Relaxed surfaces of CuIn2Al2F15 (P-1)

Miller indices refer to the conventional cell with roughly a = 4.9 Å, b = 5.3 Å, c = 18.1 Å, alpha = 92.3°, beta = 97.8°, gamma = 90.0°. A slab's termination, or an adsorbate's site, needn't be the most stable one. Unless it was free, the lattice is the bulk crystal's, which may come from another functional.

A (11-1) slab (20 Al, 10 Cu, 150 F and 20 In atoms, net moment 0.6 μB), relaxed in r2SCAN+rVV10 with the first 70 atoms held:
200
Lattice="7.2252 0 0 -2.2054 17.9825 0 0 0 32.285" pbc="T T F"
F -0.119 17.798 12.928
F 3.566 2.077 12.981
F 0.205 5.835 13.045
F 4.139 9.412 13.038
F 0.826 13.073 13.021
F 5.815 3.341 13.077
F 2.481 6.978 13.068
F -0.812 10.584 13.071
F 3.078 14.261 13.073
F 4.714 16.582 13.125
F 3.793 4.386 14.187
F 0.49 8.076 14.205
F 4.418 11.688 14.196
F 1.063 15.294 14.22
F 0.09 0.874 14.337
F 2.149 17.868 14.355
F 1.176 3.449 14.472
F 5.047 7.054 14.497
F 1.749 10.667 14.487
F -1.554 14.356 14.506
F 4.75 2.16 15.568
F 6.387 4.482 15.619
F 3.051 8.158 15.621
F -0.242 11.765 15.624
F 2.034 12.908 15.648
F 3.649 15.401 15.616
F 1.413 5.669 15.671
F 5.325 9.331 15.654
F -1.327 16.666 15.711
F 2.358 0.944 15.765
Cu 0.554 0.507 16.143
Cu 4.167 0.507 16.143
Al 0.82 4.006 16.134
In 4.414 4.11 16.147
In 1.105 7.664 16.14
Al 4.715 7.711 16.141
Al 1.414 11.285 16.144
In 5.023 11.332 16.145
In 1.715 14.886 16.138
Al 5.309 14.99 16.151
F 5.976 0.069 16.52
F 0.231 2.33 16.574
F 4.095 6.088 16.637
F 0.804 9.665 16.631
F 4.716 13.327 16.614
F 2.479 3.595 16.669
F -0.854 7.231 16.661
F 3.077 10.838 16.664
F -0.258 14.514 16.666
F 1.379 16.836 16.717
F 0.457 4.64 17.779
F 4.38 8.329 17.798
F 1.082 11.942 17.788
F 4.953 15.547 17.813
F 1.019 0.139 17.948
F 3.98 1.128 17.93
F 5.066 3.702 18.065
F 1.711 7.308 18.089
F 5.638 10.92 18.08
F 2.336 14.61 18.098
F 1.415 2.414 19.16
F 3.051 4.735 19.212
F -0.284 8.412 19.214
F 1.99 9.584 19.247
F 3.647 12.018 19.217
F -1.301 13.161 19.24
F 0.314 15.654 19.208
F 5.303 5.923 19.264
F 2.563 16.919 19.304
F 6.248 1.198 19.357
F 0.721 2.859 7.315
F 4.672 6.524 7.275
F 1.433 10.377 7.255
F 5.369 14.086 7.269
F 1.19 16.497 7.732
F 3.971 1.521 8.223
F 5.758 3.852 8.343
F 2.48 7.514 8.331
F -0.823 11.203 8.31
F 0.738 5.204 8.377
F 4.681 8.839 8.38
F 3.124 14.804 8.363
F 1.328 12.651 8.469
F -1.972 16.253 8.497
F 1.689 0.4 8.692
Al 0.254 3.461 8.824
Al 4.198 7.099 8.791
Al 0.914 10.895 8.784
Al 4.824 14.476 8.836
In 1.172 14.671 8.946
In 3.893 3.417 9.02
In 0.607 7.137 9.021
In 4.55 10.762 9.024
Cu 1.256 17.854 9.079
Cu 4.948 17.965 9.136
F 0.329 9.151 9.237
F 4.284 12.763 9.25
F 3.592 5.434 9.32
F 3.125 17.533 9.315
F 6.816 1.809 9.401
F 1.938 3.146 9.493
F 5.878 6.797 9.474
F 2.582 10.513 9.471
F -0.737 14.147 9.494
F 0.683 16.402 10.056
F -0.085 4.118 10.518
F 3.83 7.692 10.514
F 0.507 11.351 10.526
F 4.411 14.953 10.558
F 3.455 0.765 10.765
F 4.571 3.172 10.92
F 1.192 6.766 10.942
F 5.115 10.346 10.94
F 1.778 14.155 10.903
F -1.762 17.527 10.878
F 0.853 1.9 11.971
F 2.502 4.213 12.017
F -0.834 7.896 12.017
F 1.43 9.071 12.045
F 3.098 11.501 12.025
F 5.361 12.64 12.033
F 4.746 5.412 12.077
F -0.25 15.15 12.076
F 5.7 0.702 12.189
F 2.051 16.43 12.179
In 0.516 3.86 12.517
In 4.432 7.414 12.508
In 1.124 11.086 12.51
In 5.037 14.629 12.515
Cu 0.278 0.255 12.592
Cu 3.893 0.267 12.559
Al 4.156 3.755 12.558
Al 0.825 7.459 12.567
Al 4.75 11.03 12.568
Al 1.42 14.743 12.557
Cu 4.441 0.746 19.726
Cu 0.831 0.758 19.693
Al 4.708 4.253 19.728
Al 1.379 7.966 19.717
Al 5.304 11.537 19.718
Al 1.973 15.241 19.727
In 1.092 4.367 19.77
In 5.005 7.91 19.775
In 1.697 11.582 19.777
In -1.612 15.136 19.768
F 2.634 0.311 20.096
F 4.078 2.566 20.106
F 6.379 3.846 20.209
F 4.699 9.925 20.24
F 1.383 13.584 20.208
F 0.768 6.356 20.252
F 3.03 7.495 20.26
F -0.263 11.1 20.268
F 3.627 14.783 20.268
F -1.95 17.096 20.314
F 1.014 8.65 21.345
F 4.936 12.23 21.343
F 0.666 1.469 21.407
F 4.351 4.841 21.382
F 1.558 15.824 21.365
F 4.879 0.248 21.52
F 1.718 4.043 21.727
F 5.622 7.644 21.759
F 2.299 11.304 21.771
F -1.011 14.878 21.767
F 5.446 2.594 22.229
F -0.359 4.849 22.791
F 3.547 8.483 22.814
F 0.25 12.199 22.811
F 4.191 15.85 22.792
F -0.688 17.187 22.884
F 3.004 1.463 22.97
F 1.845 6.233 23.035
F 5.799 9.845 23.048
F 2.537 13.562 22.965
Cu 1.181 1.031 23.149
Cu 4.873 1.142 23.206
In 4.957 4.325 23.339
In 1.579 8.234 23.261
In 5.522 11.859 23.264
In 2.236 15.579 23.265
Al 1.304 4.52 23.449
Al 5.214 8.101 23.501
Al 1.931 11.897 23.494
Al -1.35 15.535 23.461
F 6.646 0.613 23.593
F 0.876 2.743 23.788
F 4.801 6.345 23.816
F 3.005 4.191 23.922
F 1.448 10.157 23.905
F 5.391 13.792 23.908
F 0.37 15.144 23.942
F -0.273 7.793 23.975
F 3.649 11.482 23.954
F 2.158 17.475 24.062
F 4.939 2.499 24.553
F 0.76 4.91 25.016
F 4.696 8.619 25.03
F 1.457 12.472 25.01
F -1.817 16.137 24.97

A (1-10) slab (20 Al, 10 Cu, 150 F and 20 In atoms), relaxed in r2SCAN+rVV10 with the first 72 atoms held:
200
Lattice="7.2246 0 0 -2.2431 17.9855 0 0 0 32.3222" pbc="T T F"
In -0.001 3.339 12.604
F 1.529 0.207 12.93
F 3.867 1.496 13.063
F 5.245 3.718 13.103
F 0.601 5.247 13.11
F 1.934 7.408 13.083
F 4.482 8.828 13.068
F 5.814 11.024 13.051
F 1.133 12.492 13.054
F 2.499 14.627 13.077
F 5.115 15.994 13.061
F 2.986 3.63 14.226
F -0.345 7.307 14.236
F 3.548 10.916 14.2
F 0.204 14.553 14.205
F 6.463 0.071 14.375
F 1.299 17.129 14.355
F 0.334 2.648 14.525
F 4.214 6.285 14.529
F 0.882 9.894 14.493
F 4.775 13.57 14.504
F 5.828 9.793 15.646
F -0.063 11.954 15.62
F 2.516 13.483 15.626
F 2.647 1.207 15.669
F 5.263 2.574 15.653
F 6.629 4.709 15.675
F 1.948 6.177 15.679
F 3.28 8.373 15.661
F 3.895 15.705 15.666
F -0.992 16.993 15.8
Al 0.268 10.258 16.145
In 0.538 13.861 16.126
Al -0.297 2.977 16.169
In 3.334 3.078 16.196
In -0.013 6.635 16.17
Al 3.604 6.682 16.177
In 3.886 10.304 16.152
Al 4.17 13.962 16.153
Cu 0.815 17.462 16.161
Cu 4.427 17.462 16.161
F 2.621 17.931 16.523
F 1.925 10.763 16.643
F 4.468 12.23 16.647
F -0.023 1.234 16.656
F 1.356 3.456 16.696
F 3.936 4.985 16.702
F 5.269 7.146 16.676
F 0.593 8.566 16.661
F -1.39 14.365 16.669
F 1.226 15.732 16.653
F 6.321 3.369 17.818
F 2.99 7.045 17.829
F -0.342 10.654 17.793
F 3.539 14.292 17.797
F 4.634 16.868 17.947
F 0.331 17.795 17.967
F 3.669 2.386 18.117
F 0.324 6.023 18.122
F 4.217 9.633 18.086
F 0.886 13.309 18.096
F 1.373 2.313 19.245
F 1.938 9.531 19.239
F 3.272 11.693 19.212
F -1.373 13.222 19.219
F 5.982 0.946 19.261
F 2.74 4.447 19.268
F 5.283 5.915 19.271
F -0.61 8.112 19.254
F 0.006 15.443 19.259
F 2.343 16.732 19.392
In 3.873 13.6 19.718
F 4.878 6.801 7.297
F 1.583 10.527 7.306
F -1.736 14.193 7.288
F 0.988 3.095 7.381
F 1.428 16.394 7.712
F 3.338 1.505 8.304
F 2.428 6.812 8.309
F -0.868 10.51 8.297
F 3.098 14.096 8.325
F 5.763 3.14 8.355
F 3.906 8.9 8.445
F 0.023 5.242 8.471
F 0.635 12.649 8.454
F 4.493 16.247 8.459
Al 4.176 7.119 8.805
Al 0.872 10.88 8.807
Al 4.819 14.465 8.829
F -0.499 17.493 8.788
Al 0.27 3.465 8.874
In 1.191 14.581 8.924
In 3.846 3.36 9.026
In 4.462 10.759 9.037
In 0.55 7.117 9.054
Cu 1.343 17.747 9.093
Cu 4.958 17.903 9.138
F 5.391 0.35 9.194
F 4.308 5.346 9.296
F 1.017 9.083 9.313
F 5.004 12.698 9.318
F 0.426 1.701 9.435
F 1.947 3.888 9.537
F 5.835 7.567 9.495
F 2.541 11.258 9.51
F -0.764 14.893 9.499
F 1.821 16.239 10.051
F 3.565 7.423 10.529
F 0.238 11.135 10.524
F 4.168 14.723 10.528
F -0.325 3.834 10.578
F 3.14 0.449 10.821
F 4.815 10.098 10.942
F 1.43 13.845 10.906
F -2.062 17.281 10.876
F 4.264 2.871 10.961
F 0.918 6.513 10.974
F -0.037 8.629 12.05
F 3.842 12.2 12.004
F -0.826 13.725 12.045
F 6.55 1.459 12.077
F 1.932 2.836 12.067
F 3.311 4.961 12.075
F 5.843 6.441 12.082
F 2.499 10.043 12.052
F 0.499 15.978 12.148
F 2.893 17.266 12.253
In 3.872 6.902 12.54
In 0.549 10.579 12.52
In 4.42 14.125 12.502
Al 0.829 14.225 12.549
Al 3.593 3.238 12.588
Al 0.269 6.944 12.6
Al 4.159 10.518 12.567
Cu 1.084 17.731 12.581
Cu 4.698 17.721 12.618
Al 3.603 9.995 19.722
Al 0.279 13.702 19.734
Cu 0.545 17.194 19.741
Cu 4.156 17.203 19.704
Al 3.043 2.715 19.773
In 6.677 2.814 19.82
Al -0.286 6.421 19.755
In 3.324 6.36 19.802
In 0 10.037 19.782
F -1.263 17.659 20.069
F 3.373 0.961 20.174
F 5.254 10.498 20.24
F 0.562 11.978 20.247
F 4.547 15.48 20.245
F 4.698 3.214 20.277
F 0.03 4.739 20.318
F 1.373 6.896 20.27
F 3.909 8.31 20.272
F 1.94 14.103 20.256
F 2.955 10.426 21.348
F 2.442 3.095 21.416
F 6.282 6.841 21.38
F -0.392 14.069 21.361
F 3.691 17.644 21.446
F 0.733 16.49 21.501
F 4.198 13.105 21.744
F 6.929 2.216 21.794
F 3.634 5.805 21.798
F 0.308 9.516 21.793
F 2.051 0.7 22.271
F 4.637 2.046 22.824
F 1.332 5.682 22.812
F 5.262 9.372 22.827
F 1.926 13.051 22.785
F 3.446 15.239 22.887
F 6.093 4.241 23.005
F 2.856 7.856 23.009
F -0.436 11.593 23.026
F -1.519 16.59 23.128
Cu 3.896 17.021 23.184
Cu 0.286 17.178 23.229
In -0.589 6.18 23.286
In 3.322 9.822 23.268
In 0.027 13.579 23.296
In 2.682 2.359 23.398
Al 3.602 13.474 23.448
Al 6.278 2.474 23.493
Al 3.001 6.059 23.515
Al -0.303 9.821 23.517
F 2.129 17.431 23.534
F 6.604 0.692 23.863
F 3.237 4.291 23.868
F -0.034 8.039 23.878
F 3.849 11.697 23.851
F 0.775 2.843 23.997
F 4.74 6.429 24.025
F 1.444 10.127 24.013
F 5.334 13.799 23.968
F 0.534 15.435 24.018
F 2.444 0.545 24.61
F 2.884 13.844 24.941
F 5.609 2.747 25.034
F 2.289 6.412 25.016
F -1.005 10.138 25.025
